Relaxed surfaces of GeIn2N2O2 (Imma)

Miller indices refer to the conventional cell with roughly a = 6.2 Å, b = 6.2 Å, c = 8.8 Å. A slab's termination, or an adsorbate's site, needn't be the most stable one. Unless it was free, the lattice is the bulk crystal's, which may come from another functional.

A (001) slab (12 Ge, 24 In, 24 N and 24 O atoms), relaxed in r2SCAN+rVV10:
84
Lattice="6.3358 0 0 0 12.4181 0 0 0 27.3841" pbc="T T F"
O 1.895 1.625 7.108
O 4.44 1.625 7.108
O 1.895 7.834 7.108
O 4.44 7.834 7.108
In 0 1.626 7.645
In 0 7.835 7.645
Ge 3.168 1.626 8.322
Ge 3.168 7.835 8.322
N 3.168 -0.001 9.337
N 0 0.134 9.284
N 0 3.118 9.284
N 3.168 3.253 9.336
In 1.508 4.731 9.308
In 4.828 4.731 9.308
N 3.168 6.208 9.337
N 0 6.343 9.284
N 0 9.327 9.284
N 3.168 9.462 9.336
In 1.508 10.94 9.308
In 4.828 10.94 9.308
Ge 0 1.626 10.424
Ge 0 7.835 10.424
In 3.168 0.046 11.481
O 1.508 1.626 11.455
O 4.828 1.626 11.455
In 3.168 3.205 11.48
In 3.168 6.255 11.481
O 1.508 7.835 11.455
O 4.828 7.835 11.455
In 3.168 9.414 11.48
O 1.433 4.73 11.599
O 4.902 4.73 11.599
O 1.433 10.939 11.599
O 4.902 10.939 11.599
Ge 0 4.73 12.779
Ge 0 10.939 12.779
N 3.168 0.09 13.613
N 3.168 3.161 13.612
N 3.168 6.299 13.613
N 3.168 9.37 13.612
In 1.584 1.626 13.692
In 4.752 1.626 13.692
In 1.584 7.835 13.692
In 4.752 7.835 13.692
N 0 0.09 13.771
N 0 3.161 13.772
N 0 6.299 13.771
N 0 9.37 13.772
Ge 3.168 4.73 14.605
Ge 3.168 10.939 14.605
O 1.734 4.73 15.786
O 4.601 4.73 15.786
O 1.734 10.939 15.786
O 4.601 10.939 15.786
In 0 0.046 15.903
O 1.66 1.626 15.929
O 4.676 1.626 15.929
In 0 3.205 15.904
In 0 6.255 15.903
O 1.66 7.835 15.929
O 4.676 7.835 15.929
In 0 9.414 15.904
Ge 3.168 1.626 16.96
Ge 3.168 7.835 16.96
N 0 -0.001 18.047
N 0 3.253 18.048
N 0 6.208 18.047
N 0 9.462 18.048
N 3.168 0.134 18.1
N 3.168 3.118 18.1
In 1.66 4.731 18.076
In 4.675 4.731 18.076
N 3.168 6.343 18.1
N 3.168 9.327 18.1
In 1.66 10.94 18.076
In 4.675 10.94 18.076
Ge 0 1.626 19.062
Ge 0 7.835 19.062
In 3.168 1.626 19.739
In 3.168 7.835 19.739
O 1.272 1.625 20.277
O 5.063 1.625 20.277
O 1.272 7.834 20.277
O 5.063 7.834 20.277

A (001) slab (6 Ge, 12 In, 12 N and 12 O atoms), relaxed in r2SCAN+rVV10 with the first 14 atoms held:
42
Lattice="6.209 0 0 0 6.3358 0 0 0 26.2475" pbc="T T F"
Ge 4.657 3.168 11.518
N 0.028 0 12.373
N 3.076 0 12.373
In 1.552 1.584 12.437
In 1.552 4.752 12.437
N 0.028 3.168 12.501
N 3.076 3.168 12.501
Ge 4.657 0 13.356
O 4.657 1.456 14.492
O 4.657 4.88 14.492
In 0 3.168 14.611
In 3.105 3.168 14.611
O 1.552 1.456 14.73
O 1.552 4.88 14.73
Ge 1.552 0 7.074
N 0.009 3.168 7.989
N 3.095 3.168 7.989
N 3.18 0 8.12
N 6.134 0 8.12
In 4.657 1.672 8.08
In 4.657 4.664 8.08
Ge 1.552 3.168 9.009
O 1.552 1.667 10.145
O 1.552 4.668 10.145
In 3.121 0 10.251
In 6.192 0 10.251
O 4.657 1.724 10.38
O 4.657 4.612 10.38
Ge 1.552 0 15.825
N 3.115 0 16.768
N 6.199 0 16.768
N 3.122 3.168 16.764
N 6.191 3.168 16.764
In 4.657 1.582 16.897
In 4.657 4.753 16.897
Ge 1.552 3.168 17.848
O 1.552 1.647 18.889
O 1.552 4.689 18.889
In 0.038 0 18.954
In 3.067 0 18.954
O 4.657 1.372 19.044
O 4.657 4.964 19.044
